Relaxed structures: Fm-3m Cu(100) on P4/nmm PrOI(001)

5 cells of Cu(100) on 2 of PrOI(001), with [031] along [110]; the film is strained by +2.9% and +2.9% in the plane and −4.3% along its normal. The learned potential PET-MAD placed the film on the substrate, for up to three pairs of terminations. DFT then relaxed up to 6 Å on each side of the interface, with the rest of the substrate held and the rest of the film rigid, and the same atoms of each slab alone.

The interface (Cu35I8O8Pr8), relaxed in r2SCAN+rVV10:
59
Lattice="4.1046 4.1046 0 -4.1046 4.1046 0 0 0 43.2" pbc="T T F"
I -2.05 4.103 7.484
I 2.054 4.103 7.484
Pr 0.004 2.047 9.421
Pr 0.004 6.152 9.421
O -2.049 2.049 10.628
O -4.1 4.103 10.629
O 0.004 4.103 10.629
O -2.05 6.154 10.628
Pr -2.052 4.105 11.846
Pr 2.052 4.105 11.846
I 0 2.052 13.725
I 0 6.157 13.725
I -2.052 4.105 16.846
I 2.052 4.105 16.846
Pr 0 2.052 18.725
Pr 0 6.157 18.725
O -2.052 2.053 19.904
O 2.052 2.051 19.905
O -4.104 4.104 19.906
O -0.001 4.105 19.904
Pr -2.052 4.104 21.082
Pr 2.052 4.105 21.078
I -0.003 2.054 22.946
I 0.002 6.154 22.947
Cu 1.308 1.698 25.738
Cu -1.178 2.521 25.732
Cu -0.344 4.973 25.73
Cu 0.479 7.459 25.741
Cu 2.117 4.159 25.779
Cu -0.342 0.884 27.407
Cu 0.471 3.337 27.404
Cu -1.984 4.163 27.383
Cu 1.293 5.807 27.405
Cu -1.16 6.62 27.406
Cu 1.3 1.699 29.114
Cu -1.168 2.522 29.114
Cu 2.118 4.162 29.123
Cu -0.345 4.981 29.114
Cu 0.478 7.449 29.114
Cu -0.344 0.878 30.826
Cu 0.476 3.341 30.826
Cu -1.986 4.162 30.826
Cu 1.297 5.804 30.826
Cu -1.165 6.625 30.826
Cu 1.297 1.699 32.502
Cu -1.166 2.52 32.502
Cu 2.118 4.162 32.502
Cu -0.345 4.983 32.502
Cu 0.476 7.446 32.502
Cu -0.346 0.877 34.213
Cu 0.474 3.339 34.213
Cu -1.988 4.16 34.213
Cu 1.296 5.802 34.213
Cu -1.167 6.623 34.213
Cu 1.296 1.697 35.858
Cu -1.167 2.518 35.858
Cu 2.117 4.16 35.858
Cu -0.346 4.981 35.858
Cu 0.475 7.443 35.858

The strained slab of Fm-3m Cu(100) alone (Cu35), relaxed in r2SCAN+rVV10:
35
Lattice="4.1046 4.1046 0 -4.1046 4.1046 0 0 0 24" pbc="T T F"
Cu 1.295 1.697 6.941
Cu -1.168 2.519 6.942
Cu 2.116 4.161 6.942
Cu -0.345 4.98 6.942
Cu 0.474 7.443 6.942
Cu -0.347 0.877 8.591
Cu 0.474 3.338 8.592
Cu -1.989 4.161 8.592
Cu 1.295 5.802 8.593
Cu -1.168 6.623 8.591
Cu 1.295 1.697 10.3
Cu -1.168 2.518 10.299
Cu 2.116 4.16 10.299
Cu -0.347 4.981 10.299
Cu 0.474 7.444 10.299
Cu -0.346 0.877 12.001
Cu 0.475 3.339 12.001
Cu -1.988 4.16 12.001
Cu 1.296 5.802 12.001
Cu -1.167 6.623 12.001
Cu 1.295 1.697 13.677
Cu -1.168 2.518 13.677
Cu 2.116 4.16 13.677
Cu -0.347 4.981 13.677
Cu 0.474 7.444 13.677
Cu -0.348 0.875 15.388
Cu 0.473 3.338 15.388
Cu -1.99 4.159 15.388
Cu 1.294 5.8 15.388
Cu -1.169 6.621 15.388
Cu 1.294 1.695 17.032
Cu -1.169 2.516 17.032
Cu 2.115 4.158 17.032
Cu -0.348 4.979 17.032
Cu 0.473 7.442 17.032
